Relaxed structures from a DFT study of C on O's site next to interstitial H in SiO2 (P3221)

They can include metastable forms, forms that only their symmetry keeps from distorting, and reference structures, such as a clean host or a free molecule. Many lattices were held, and may come from another functional. Learned potentials proposed many of the starting structures, and made any amorphous part.

A supercell with the defect (1 C, 1 H, 47 O and 24 Si atoms, charge -1), relaxed in r2SCAN:
73
Lattice="0 -8.5203 -5.416 0 8.5203 -5.416 9.8384 0 -5.416" pbc="T T T"
O 8.23 0.571 -13.849
O 6.313 -1.137 -13.277
O 8.888 2.967 -13.094
Si 7.276 0.021 -12.685
Si 9.715 -4.263 -12.611
Si 9.729 4.217 -12.578
O 8.789 -3.087 -12.001
O 6.327 1.159 -12.035
O 8.764 5.37 -11.98
O 8.185 -0.587 -11.482
O 5.753 3.665 -11.475
O 3.204 -0.589 -11.443
Si 3.732 -1.997 -10.86
Si 6.267 2.265 -10.859
Si 8.695 -1.97 -10.841
Si 8.658 6.504 -10.833
H 7.965 -4.752 -10.414
O 2.846 2.408 -10.352
C 7.803 -5.819 -10.299
O 5.211 -1.794 -10.251
O 7.721 2.489 -10.213
O 2.756 -2.491 -9.673
O 7.674 -2.471 -9.695
O 5.272 1.771 -9.681
O 7.666 5.987 -9.665
O 0.498 1.764 -9.485
Si 6.209 -2.249 -9.062
Si 3.781 1.999 -9.103
Si 8.754 -6.505 -9.03
Si 1.301 -2.24 -9.02
Si 8.703 2.005 -9.026
Si 6.219 6.249 -9.005
O 5.69 -3.614 -8.39
O 3.293 0.633 -8.394
O 0.839 -3.616 -8.328
O 8.157 0.653 -8.346
O 5.7 4.879 -8.335
O 3.729 3.194 -8.018
O 1.38 -1.089 -7.888
O 6.27 -1.114 -7.925
O 8.786 3.181 -7.936
O 3.898 -5.447 -7.848
Si 4.794 -4.271 -7.223
Si 2.339 0.032 -7.237
Si 7.173 0.028 -7.215
Si 4.669 4.256 -7.248
O 1.259 -7.421 -6.562
O 3.83 -3.152 -6.565
O 6.151 1.096 -6.605
O 1.436 1.183 -6.567
O 3.742 5.446 -6.649
O 8.099 -0.66 -6.075
O 3.246 -0.642 -6.077
O 0.811 -4.898 -6.041
O 5.442 3.563 -6.043
O 0.872 3.71 -5.972
Si 1.298 -6.297 -5.386
Si 3.756 -2.018 -5.415
Si 1.341 2.28 -5.385
Si 6.222 2.254 -5.416
O 0.303 -1.752 -4.75
O 5.207 -1.787 -4.755
O 0.276 6.752 -4.761
O 2.782 2.513 -4.721
O 2.746 -2.508 -4.251
O 5.201 1.617 -4.274
O 0.319 1.729 -4.257
Si 1.292 -2.287 -3.589
Si 3.799 1.952 -3.598
O 0.767 -3.673 -2.96
O 3.182 0.609 -2.941
O 1.353 -1.185 -2.41
Si 2.249 -0.002 -1.779

A supercell with the defect (1 C, 1 H, 47 O and 24 Si atoms, charge -1), relaxed in HSE06:
73
Lattice="0 -8.5203 -5.416 0 8.5203 -5.416 9.8384 0 -5.416" pbc="T T T"
O 8.226 0.586 -13.844
O 6.319 -1.129 -13.286
O 8.894 2.978 -13.107
Si 7.279 0.022 -12.686
Si 9.723 -4.265 -12.609
Si 9.736 4.217 -12.578
O 8.801 -3.095 -11.992
O 6.332 1.149 -12.023
O 8.774 5.36 -11.968
O 3.211 -0.598 -11.45
O 8.188 -0.599 -11.495
O 5.761 3.653 -11.484
Si 3.728 -2.002 -10.86
Si 6.264 2.258 -10.858
Si 8.69 -1.975 -10.842
Si 8.655 6.497 -10.832
H 7.944 -4.744 -10.409
C 7.794 -5.811 -10.297
O 2.833 2.404 -10.343
O 5.196 -1.794 -10.237
O 7.71 2.486 -10.202
O 2.741 -2.492 -9.685
O 7.658 -2.475 -9.712
O 5.26 1.773 -9.69
O 7.65 5.988 -9.678
O 0.484 1.758 -9.496
Si 6.206 -2.244 -9.061
Si 3.777 2.006 -9.103
Si 8.749 -6.498 -9.033
Si 1.299 -2.237 -9.017
Si 8.703 2.01 -9.026
Si 6.213 6.254 -9.005
O 5.696 -3.601 -8.377
O 3.298 0.648 -8.383
O 0.849 -3.605 -8.313
O 8.167 0.664 -8.333
O 5.705 4.89 -8.324
O 3.734 3.209 -8.032
O 3.91 -5.44 -7.857
O 1.39 -1.08 -7.898
O 6.286 -1.106 -7.936
O 8.798 3.19 -7.947
Si 4.803 -4.272 -7.221
Si 2.347 0.032 -7.237
Si 7.185 0.028 -7.214
Si 4.673 4.257 -7.249
O 1.267 -7.432 -6.555
O 3.839 -3.165 -6.555
O 6.162 1.084 -6.595
O 1.447 1.172 -6.555
O 3.751 5.439 -6.641
O 3.253 -0.655 -6.091
O 8.109 -0.671 -6.084
O 5.44 3.547 -6.056
O 0.812 -4.913 -6.048
O 0.88 3.697 -5.984
Si 1.292 -6.307 -5.386
Si 3.751 -2.026 -5.417
Si 6.22 2.247 -5.418
Si 1.341 2.274 -5.384
O 5.19 -1.79 -4.742
O 0.285 -1.746 -4.735
O 2.77 2.512 -4.708
O 0.261 6.748 -4.745
O 2.728 -2.508 -4.267
O 5.192 1.619 -4.283
O 0.308 1.73 -4.269
Si 1.287 -2.278 -3.59
Si 3.799 1.958 -3.598
O 0.769 -3.659 -2.952
O 3.19 0.621 -2.93
O 1.367 -1.177 -2.419
Si 2.259 -0.002 -1.778

A supercell with the defect (1 C, 1 H, 47 O and 24 Si atoms, charge -1), relaxed in PBEsol:
73
Lattice="0 -8.5203 -5.416 0 8.5203 -5.416 9.8384 0 -5.416" pbc="T T T"
O 8.219 0.557 -13.875
O 6.295 -1.15 -13.261
O 8.873 2.951 -13.08
Si 7.265 0.024 -12.691
Si 9.7 -4.271 -12.602
Si 9.72 4.215 -12.579
O 6.305 1.171 -12.054
O 8.768 -3.077 -12.014
O 8.746 5.38 -11.998
O 8.182 -0.563 -11.472
O 5.747 3.685 -11.456
O 3.2 -0.569 -11.425
Si 3.733 -1.991 -10.858
Si 6.267 2.269 -10.859
Si 8.697 -1.959 -10.842
Si 8.661 6.509 -10.833
H 7.965 -4.708 -10.383
O 2.859 2.412 -10.365
C 7.84 -5.797 -10.328
O 5.226 -1.783 -10.263
O 7.739 2.494 -10.233
O 2.771 -2.503 -9.655
O 7.691 -2.476 -9.678
O 5.288 1.762 -9.663
O 7.684 5.975 -9.65
O 0.517 1.743 -9.468
Si 6.211 -2.253 -9.058
Si 3.782 1.99 -9.1
Si 8.76 -6.507 -9.037
Si 1.301 -2.253 -9.016
Si 8.707 1.995 -9.03
Si 6.221 6.24 -9.006
O 5.693 -3.639 -8.407
O 3.293 0.606 -8.408
O 8.156 0.625 -8.368
O 5.695 4.856 -8.353
O 0.829 -3.641 -8.34
O 3.71 3.177 -7.996
O 1.36 -1.106 -7.866
O 6.25 -1.126 -7.902
O 8.762 3.165 -7.92
O 3.879 -5.46 -7.832
Si 4.786 -4.271 -7.223
Si 2.328 0.03 -7.236
Si 7.167 0.031 -7.214
Si 4.66 4.256 -7.245
O 3.726 5.461 -6.666
O 1.244 -7.407 -6.582
O 3.814 -3.136 -6.588
O 6.143 1.117 -6.617
O 1.418 1.196 -6.585
O 3.24 -0.619 -6.055
O 8.099 -0.639 -6.056
O 0.818 -4.876 -6.023
O 5.441 3.59 -6.018
O 0.87 3.731 -5.958
Si 1.297 -6.295 -5.385
Si 3.759 -2.012 -5.417
Si 1.347 2.288 -5.386
Si 6.241 2.271 -5.415
O 5.225 -1.778 -4.773
O 0.322 -1.738 -4.768
O 0.293 6.76 -4.776
O 2.806 2.52 -4.742
O 5.234 1.618 -4.256
O 2.764 -2.524 -4.237
O 0.34 1.72 -4.242
Si 1.295 -2.293 -3.591
Si 3.809 1.946 -3.601
O 0.76 -3.692 -2.979
O 3.185 0.588 -2.961
O 1.339 -1.197 -2.396
Si 2.245 -0.001 -1.781

A supercell with the defect (1 C, 1 H, 47 O and 24 Si atoms, charge -1), relaxed in RPBE:
73
Lattice="0 -8.5203 -5.416 0 8.5203 -5.416 9.8384 0 -5.416" pbc="T T T"
O 8.214 0.538 -13.882
O 6.281 -1.165 -13.244
O 8.848 2.952 -13.077
Si 7.254 0.022 -12.688
Si 9.694 -4.265 -12.609
Si 9.706 4.219 -12.586
O 6.282 1.175 -12.063
O 8.762 -3.058 -12.031
O 8.73 5.395 -12.013
O 8.18 -0.541 -11.456
O 3.206 -0.55 -11.417
O 5.744 3.699 -11.45
Si 3.746 -1.98 -10.858
Si 6.264 2.273 -10.859
Si 8.706 -1.946 -10.842
Si 8.669 6.519 -10.832
H 7.969 -4.724 -10.374
O 2.865 2.425 -10.367
C 7.845 -5.805 -10.336
O 5.249 -1.767 -10.273
O 7.746 2.5 -10.243
O 7.715 -2.473 -9.661
O 5.294 1.755 -9.652
O 2.794 -2.507 -9.645
O 7.706 5.968 -9.635
O 0.521 1.735 -9.465
Si 6.22 -2.258 -9.056
Si 3.78 1.985 -9.094
Si 8.755 -6.517 -9.039
Si 1.311 -2.259 -9.019
Si 8.705 1.992 -9.028
Si 6.23 6.229 -9.004
O 0.83 -3.661 -8.363
O 5.696 -3.658 -8.425
O 3.29 0.589 -8.413
O 8.155 0.609 -8.378
O 5.704 4.831 -8.365
O 3.697 3.168 -7.975
O 6.239 -1.142 -7.88
O 8.74 3.163 -7.909
O 3.861 -5.465 -7.826
O 1.351 -1.123 -7.849
Si 4.779 -4.271 -7.229
Si 2.322 0.026 -7.229
Si 7.161 0.031 -7.211
Si 4.66 4.256 -7.241
O 3.726 5.475 -6.677
O 1.232 -7.399 -6.591
O 3.802 -3.124 -6.605
O 6.128 1.127 -6.632
O 1.398 1.196 -6.59
O 0.819 -4.857 -6.018
O 3.244 -0.602 -6.037
O 8.1 -0.616 -6.037
O 5.445 3.611 -5.999
O 0.864 3.743 -5.959
Si 1.296 -6.286 -5.385
Si 3.766 -2.009 -5.415
Si 1.345 2.294 -5.388
Si 6.241 2.274 -5.415
O 5.245 -1.779 -4.784
O 0.344 -1.722 -4.784
O 2.816 2.53 -4.758
O 0.315 6.77 -4.791
O 2.781 -2.535 -4.225
O 5.242 1.607 -4.246
O 0.35 1.722 -4.227
Si 1.3 -2.296 -3.593
Si 3.807 1.941 -3.605
O 0.753 -3.705 -2.998
O 3.178 0.572 -2.977
O 1.327 -1.208 -2.382
Si 2.238 -0.001 -1.781
